Relaxed surfaces of Mg3Zn7Li10N10 (P-4m2)

Miller indices refer to the conventional cell with roughly a = 3.5 Å, c = 24.4 Å. A slab's termination, or an adsorbate's site, needn't be the most stable one. Unless it was free, the lattice is the bulk crystal's, which may come from another functional.

A (105) slab (40 Li, 12 Mg, 40 N and 28 Zn atoms), relaxed in r2SCAN with the first 60 atoms held:
120
Lattice="3.4593 0 0 0 29.9371 0 0 0 24.267" pbc="T T F"
Zn 0 1.992 10.013
Zn 1.73 4.976 10.006
Zn 0 7.959 9.998
Zn 1.73 10.932 9.983
Zn 0 13.936 9.991
Mg 1.73 16.929 9.99
Mg 0 19.944 10.006
Mg 1.73 22.96 10.021
Zn 0 25.953 10.021
Zn 1.73 28.957 10.028
N 0 0.004 10.725
N 1.73 2.985 10.716
N 0 5.967 10.707
N 1.73 8.948 10.698
N 0 11.929 10.69
N 1.73 14.931 10.695
N 0 17.932 10.701
N 1.73 20.957 10.723
N 0 23.958 10.728
N 1.73 26.96 10.733
Li 1.73 0.998 11.428
Li 0 3.976 11.417
Li 1.73 6.954 11.406
Li 0 9.949 11.407
Li 1.73 12.897 11.375
Li 0 15.903 11.383
Li 1.73 18.945 11.417
Li 0 27.941 11.428
Li 0 21.987 11.451
Li 1.73 24.992 11.46
Zn 1.73 2.977 12.829
Zn 0 5.96 12.822
Zn 1.73 8.933 12.807
Zn 0 11.937 12.814
Mg 1.73 14.93 12.814
Mg 0 17.945 12.829
Mg 1.73 20.961 12.845
Zn 0 23.954 12.844
Zn 0 29.931 12.836
Zn 1.73 26.958 12.851
N 1.73 0.986 13.539
N 0 3.968 13.531
N 1.73 6.949 13.522
N 0 9.931 13.513
N 1.73 12.932 13.519
N 0 15.933 13.524
N 1.73 18.958 13.546
N 0 27.943 13.548
N 0 21.959 13.551
N 1.73 24.961 13.557
Li 0 1.978 14.241
Li 1.73 4.956 14.23
Li 0 7.95 14.23
Li 1.73 10.899 14.198
Li 0 13.904 14.207
Li 1.73 16.946 14.241
Li 0 19.988 14.275
Li 1.73 22.994 14.284
Li 0 25.942 14.252
Li 1.73 28.937 14.252
Mg 1.73 18.984 7.058
Mg 0 21.987 7.082
Mg 1.73 24.956 7.085
Zn 1.73 12.909 7.242
Zn 1.73 0.987 7.296
Zn 0 3.972 7.274
Zn 1.73 6.951 7.258
Zn 0 9.936 7.254
Zn 0 15.939 7.293
Zn 0 27.927 7.319
N 0 1.99 7.804
N 1.73 4.966 7.794
N 0 7.946 7.783
N 1.73 10.927 7.774
N 0 13.911 7.767
N 1.73 16.926 7.792
N 0 19.946 7.799
N 1.73 22.981 7.834
N 0 25.971 7.8
N 1.73 28.956 7.822
Li 0 17.978 8.536
Li 1.73 2.985 8.621
Li 0 5.967 8.612
Li 1.73 8.94 8.6
Li 0 11.938 8.603
Li 1.73 14.878 8.567
Li 1.73 20.968 8.559
Li 0 23.997 8.599
Li 1.73 26.919 8.643
Li 0 29.929 8.629
Zn 1.73 0.992 15.728
Zn 0 3.969 15.719
Zn 1.73 6.945 15.71
Zn 0 9.938 15.731
Mg 1.73 12.917 15.717
Mg 0 15.918 15.736
Mg 1.73 18.953 15.745
Zn 0 21.954 15.735
Zn 1.73 24.972 15.742
Zn 0 27.946 15.73
N 0 1.982 16.32
N 1.73 4.955 16.309
N 0 7.92 16.3
N 1.73 10.882 16.323
N 0 13.893 16.346
N 1.73 23 16.347
N 0 25.97 16.338
N 1.73 28.942 16.328
N 1.73 16.945 16.371
N 0 20.008 16.362
Li 0 5.961 17.142
Li 1.73 8.934 17.135
Li 0 -0.001 17.157
Li 1.73 2.981 17.15
Li 0 11.885 17.221
Li 1.73 21.017 17.202
Li 0 23.964 17.169
Li 1.73 26.963 17.171
Li 1.73 14.901 17.251
Li 0 17.891 17.273

A (1 1 10) slab (60 Li, 18 Mg, 60 N and 42 Zn atoms), relaxed in r2SCAN:
180
Lattice="4.8921 0 0 0 34.5745 0 0 0 23.0681" pbc="T T F"
Li 0.279 19.024 6.526
Li 0.224 15.489 6.7
Li 0.059 5.128 6.845
Li 0.053 11.931 6.818
Li 0.03 1.697 6.89
Li 0.009 8.587 6.934
Li 0.022 25.968 6.855
Li 0.026 29.393 6.866
Li 0.029 32.839 6.875
Li 0.099 22.57 6.952
N 1.315 13.795 7.22
N 1.322 17.277 7.158
N 1.3 20.748 7.179
Mg 2.349 22.498 7.248
N 1.256 24.231 7.232
N 1.26 3.425 7.295
N 1.256 6.851 7.294
N 1.27 10.304 7.274
Mg 2.411 15.54 7.308
N 1.255 27.676 7.266
N 1.256 31.118 7.275
N 1.257 34.559 7.288
Mg 2.401 19.025 7.353
Zn 2.222 25.943 7.449
Zn 2.234 1.704 7.484
Zn 2.244 5.14 7.504
Zn 2.229 8.568 7.46
Zn 2.246 12.053 7.452
Zn 2.229 29.396 7.461
Zn 2.232 32.837 7.474
Mg 0.022 13.798 8.816
Mg 0.023 17.299 8.769
Mg 0.012 20.708 8.776
N 3.702 22.484 8.816
Zn 0.002 24.229 8.817
Zn 4.888 27.668 8.836
Zn 4.888 31.111 8.843
N 3.675 1.701 8.929
Zn 4.89 3.424 8.864
Zn 4.879 6.839 8.852
N 3.683 8.579 8.908
Zn 0.022 10.325 8.874
N 3.678 12.051 8.917
N 3.692 15.54 8.905
N 3.667 19.015 8.945
N 3.669 25.945 8.897
N 3.673 29.39 8.906
N 3.674 32.832 8.919
Zn 4.891 34.554 8.86
N 3.67 5.138 8.952
Li 2.503 10.281 9.01
Li 2.487 13.803 8.975
Li 2.488 17.267 9.005
Li 2.479 20.824 9.003
Li 2.485 24.192 9.016
Li 2.484 27.666 9.032
Li 2.485 31.109 9.05
Li 2.487 3.415 9.08
Li 2.477 6.876 9.086
Li 2.487 34.553 9.061
Li 4.882 1.701 10.617
Li 4.885 5.135 10.632
Li 4.889 8.559 10.581
Li 0.019 12.036 10.59
N 1.234 13.796 10.649
Li 0.02 15.56 10.577
N 1.233 17.285 10.647
Li 4.888 19.019 10.611
N 1.215 20.76 10.628
Li 4.87 22.5 10.561
Li 4.89 25.938 10.58
Li 4.885 29.385 10.589
Li 4.885 32.825 10.604
N 1.227 3.417 10.711
N 1.224 6.861 10.72
N 1.237 10.321 10.69
Mg 2.453 12.066 10.707
Mg 2.452 15.536 10.711
Mg 2.436 19.03 10.689
Zn 2.404 22.477 10.715
N 1.229 24.211 10.656
Zn 2.43 25.932 10.704
N 1.226 27.658 10.672
Zn 2.423 29.379 10.729
N 1.226 31.103 10.685
Zn 2.423 32.824 10.741
N 1.226 34.547 10.697
Zn 2.421 1.692 10.758
Zn 2.422 5.14 10.767
Zn 2.419 8.601 10.778
Zn 4.865 20.746 12.29
N 3.67 22.485 12.348
Zn 4.868 24.206 12.301
Zn 4.867 27.655 12.31
Zn 4.869 31.097 12.327
Zn 4.869 34.542 12.34
N 3.672 1.689 12.396
Zn 4.876 3.414 12.364
N 3.675 5.135 12.412
Zn 4.85 6.87 12.353
N 3.661 8.587 12.44
Mg 4.882 10.316 12.379
N 3.679 12.062 12.421
Mg 0.005 13.81 12.357
N 3.68 15.551 12.419
Mg 0.007 17.28 12.361
N 3.683 19.025 12.378
Li 2.439 24.212 12.436
N 3.673 25.929 12.357
N 3.672 29.374 12.371
N 3.672 32.818 12.383
Li 2.443 3.409 12.488
Li 2.424 6.846 12.507
Li 2.442 10.328 12.457
Li 2.466 13.786 12.491
Li 2.465 17.31 12.478
Li 2.443 20.787 12.487
Li 2.436 27.645 12.451
Li 2.439 31.096 12.465
Li 2.439 34.536 12.479
Li 0.038 1.681 14.037
Li 0.031 22.471 13.983
Li 0.04 25.931 13.988
Li 0.041 29.368 14.007
Li 0.039 32.812 14.018
Li 0.039 5.155 14.052
Li 0.033 8.523 14.065
N 1.221 10.332 14.123
Li 0.042 12.079 14.063
Li 0.041 15.544 14.093
Li 0.057 19.066 14.058
N 1.224 24.209 14.116
N 1.229 27.646 14.139
N 1.228 31.089 14.149
Zn 2.442 1.679 14.232
N 1.223 3.401 14.171
N 1.246 13.806 14.164
N 1.232 17.295 14.151
Zn 2.468 19.022 14.194
N 1.237 20.767 14.16
Zn 2.433 22.508 14.216
Zn 2.444 25.923 14.205
Zn 2.445 29.367 14.208
Zn 2.442 32.81 14.225
N 1.227 34.531 14.162
Zn 2.448 5.117 14.251
N 1.256 6.862 14.252
Mg 2.458 8.639 14.292
Mg 2.469 12.048 14.299
Mg 2.468 15.548 14.253
Zn 4.668 3.403 15.619
Zn 4.692 17.294 15.617
Zn 4.675 20.779 15.608
Zn 4.69 24.206 15.564
Zn 4.68 27.643 15.584
Zn 4.678 31.084 15.594
Zn 4.675 34.525 15.607
Mg 4.847 10.321 15.715
N 3.701 1.67 15.802
N 3.702 5.115 15.836
Mg 4.795 6.849 15.82
Mg 4.857 13.806 15.76
N 3.761 15.551 15.848
N 3.716 19.042 15.794
N 3.702 22.496 15.774
N 3.706 25.922 15.773
N 3.703 29.362 15.78
N 3.702 32.803 15.793
N 3.747 8.599 15.889
N 3.768 12.07 15.91
Li 2.545 6.776 16.116
Li 2.455 20.759 16.134
Li 2.468 3.379 16.213
Li 2.505 24.219 16.223
Li 2.476 27.65 16.178
Li 2.475 31.082 16.193
Li 2.472 34.528 16.202
Li 2.499 17.415 16.251
Li 2.67 13.857 16.368
Li 2.725 10.322 16.542

A (103) slab (40 Li, 12 Mg, 40 N and 28 Zn atoms), relaxed in r2SCAN with the first 56 atoms held:
120
Lattice="3.4593 0 0 0 26.5474 0 0 0 28.6301" pbc="T T F"
N 0 11.687 11.445
N 1.73 24.985 11.455
Zn 0 7.655 11.612
Mg 1.73 20.893 11.597
Li 1.73 12.801 11.918
Li 0 26.146 11.949
N 1.73 8.775 12.088
N 0 22.025 12.077
Zn 0 17.969 12.234
Zn 1.73 4.754 12.259
Li 0 9.893 12.562
Li 1.73 23.167 12.562
N 0 5.865 12.731
N 1.73 19.091 12.711
Zn 0 1.817 12.891
Zn 1.73 15.032 12.866
Li 1.73 6.985 13.207
Li 0 20.187 13.176
N 0 16.157 13.344
N 1.73 2.953 13.373
Zn 0 12.131 13.513
Mg 1.73 25.44 13.528
Li 0 4.06 13.843
Li 1.73 17.248 13.807
N 0 0.019 14.006
N 1.73 13.245 13.986
Zn 1.73 9.217 14.154
Mg 0 22.491 14.154
Li 1.73 1.185 14.502
Li 0 14.374 14.465
N 0 10.335 14.629
N 1.73 23.633 14.639
Zn 0 6.303 14.796
Mg 1.73 19.541 14.781
Li 1.73 11.448 15.102
Li 0 24.794 15.133
N 1.73 7.423 15.272
N 0 20.672 15.261
Zn 1.73 3.402 15.443
Zn 0 16.616 15.418
Li 0 8.541 15.746
Li 1.73 21.814 15.746
N 0 4.512 15.915
N 1.73 17.739 15.895
Zn 1.73 13.68 16.05
Zn 0 0.465 16.075
Li 1.73 5.633 16.391
Li 0 18.835 16.36
N 0 14.805 16.528
N 1.73 1.601 16.557
Zn 0 10.778 16.697
Mg 1.73 24.088 16.712
Li 0 2.707 17.027
Li 1.73 15.896 16.991
N 1.73 11.893 17.17
N 0 25.214 17.19
Mg 1.73 1.475 7.15
N 0 2.513 7.604
Mg 0 25.104 7.723
Li 1.73 3.763 7.828
N 1.73 26.199 8.219
Mg 1.73 22.226 8.302
Zn 0 8.963 8.625
Li 0 0.832 8.726
N 1.73 9.985 8.916
Li 0 11.211 8.946
N 0 23.313 8.858
Zn 0 19.352 9.181
Zn 1.73 6.139 9.299
Li 1.73 24.479 9.358
N 0 7.149 9.537
N 1.73 20.403 9.471
Zn 0 3.082 9.557
Zn 1.73 16.397 9.776
Li 0 21.613 9.974
N 1.73 4.288 10.071
Li 1.73 8.344 10.102
N 0 17.478 10.068
Mg 1.73 0.225 10.338
Zn 0 13.522 10.502
Li 1.73 18.595 10.647
Li 0 5.266 10.672
N 1.73 14.6 10.729
N 0 1.345 10.785
Zn 1.73 10.588 10.88
Mg 0 23.861 10.995
Li 1.73 2.534 11.275
Li 0 15.757 11.317
Zn 1.73 7.912 17.351
Mg 0 21.099 17.395
Li 1.73 26.379 17.619
Li 0 13.049 17.675
N 0 9.008 17.751
N 1.73 22.255 17.776
Mg 1.73 18.196 18.037
Zn 0 4.944 18.073
Li 1.73 10.173 18.294
N 0 19.281 18.444
N 1.73 6.109 18.5
Li 0 23.261 18.474
Zn 1.73 2.091 18.634
Zn 0 15.316 18.684
Li 0 7.235 18.876
N 0 3.189 19.081
N 1.73 16.359 19.073
Li 1.73 20.462 19.106
Zn 0 26.047 19.164
Zn 1.73 12.419 19.29
N 1.73 0.33 19.636
Li 1.73 4.225 19.708
N 0 13.497 19.683
Li 0 17.534 19.735
Zn 0 9.559 19.883
N 1.73 10.64 20.313
Li 1.73 14.654 20.286
Li 0 1.543 20.373
Zn 1.73 6.983 20.462
N 0 7.806 20.899
Li 0 11.794 20.906
Li 1.73 9.048 21.631

A (102) slab (40 Li, 12 Mg, 40 N and 28 Zn atoms), relaxed in r2SCAN with the first 66 atoms held:
120
Lattice="3.4593 0 0 0 25.3956 0 0 0 29.9512" pbc="T T F"
Li 0 10.813 11.48
N 0 17.125 11.469
Mg 0 23.511 11.48
Zn 1.73 5.677 11.823
Li 1.73 18.266 11.792
N 1.73 24.705 11.818
Zn 0 13.152 12.142
Li 0 0.523 12.161
N 0 6.837 12.152
Li 1.73 8.009 12.483
N 1.73 14.317 12.472
Mg 1.73 20.663 12.471
Zn 0 2.842 12.818
Li 0 15.497 12.806
N 0 21.846 12.806
Zn 1.73 10.342 13.144
Li 1.73 23.04 13.144
N 1.73 4.029 13.154
Li 0 5.186 13.482
N 0 11.51 13.475
Zn 0 17.841 13.47
Mg 1.73 0.021 13.817
Li 1.73 12.675 13.804
N 1.73 19.015 13.802
Zn 0 7.532 14.146
Li 0 20.161 14.126
N 0 1.198 14.15
Li 1.73 2.417 14.495
N 1.73 8.702 14.477
Zn 1.73 15.007 14.465
Li 0 9.871 14.808
N 0 16.183 14.798
Mg 0 22.568 14.808
Li 1.73 17.324 15.121
N 1.73 23.762 15.146
Zn 1.73 4.734 15.151
N 0 5.895 15.48
Zn 0 12.21 15.47
Li 0 24.976 15.49
Li 1.73 7.067 15.812
N 1.73 13.375 15.8
Mg 1.73 19.72 15.799
Zn 0 1.9 16.146
Li 0 14.555 16.134
N 0 20.903 16.134
N 1.73 3.087 16.483
Zn 1.73 9.399 16.472
Li 1.73 22.097 16.472
Li 0 4.244 16.81
N 0 10.568 16.803
Zn 0 16.899 16.798
Li 1.73 11.732 17.133
N 1.73 18.072 17.13
Mg 1.73 24.474 17.145
N 0 0.255 17.478
Zn 0 6.589 17.474
Li 0 19.218 17.455
Li 1.73 1.475 17.824
N 1.73 7.76 17.806
Zn 1.73 14.065 17.793
Li 0 8.928 18.136
N 0 15.241 18.126
Mg 0 21.626 18.136
Li 1.73 16.382 18.449
Zn 1.73 3.792 18.48
N 1.73 22.82 18.475
Mg 1.73 1.838 7.186
N 0 2.895 7.513
Li 1.73 4.202 7.601
Mg 0 24.4 8.118
N 1.73 0.122 8.454
Li 0 1.387 8.83
Zn 1.73 6.715 8.762
N 0 7.699 8.878
Li 1.73 8.985 8.866
Mg 1.73 21.578 9.041
Zn 0 3.716 9.384
N 0 22.72 9.427
N 1.73 4.919 9.756
Li 1.73 23.958 9.797
Zn 1.73 11.419 10.074
Li 0 6.013 10.186
N 0 12.444 10.211
Li 1.73 13.649 10.165
Zn 0 18.831 10.276
N 1.73 19.913 10.41
Mg 1.73 0.953 10.497
N 0 2.097 10.807
Zn 0 8.464 10.752
Li 0 21.162 10.766
Li 1.73 3.358 11.131
N 1.73 9.662 11.088
Zn 1.73 16.014 11.35
N 0 4.969 18.829
Zn 0 11.322 18.8
Li 0 23.848 19.035
Li 1.73 6.131 19.077
N 1.73 12.458 19.073
Mg 1.73 18.817 19.178
Zn 0 1.24 19.319
N 0 19.953 19.43
Li 0 13.696 19.464
N 1.73 2.168 19.717
Zn 1.73 8.514 19.865
Li 1.73 21.218 19.929
N 0 9.69 20.183
Zn 0 16.059 20.188
Li 0 3.284 20.365
Li 1.73 10.864 20.415
N 1.73 17.149 20.448
Zn 0 6.012 20.657
Li 0 18.424 20.941
N 1.73 6.879 21.051
Zn 1.73 13.279 21.116
N 0 14.394 21.408
Li 0 8.059 21.726
Li 1.73 15.636 21.847
Zn 0 10.816 22.033
N 1.73 11.669 22.357
Li 0 13.01 22.924
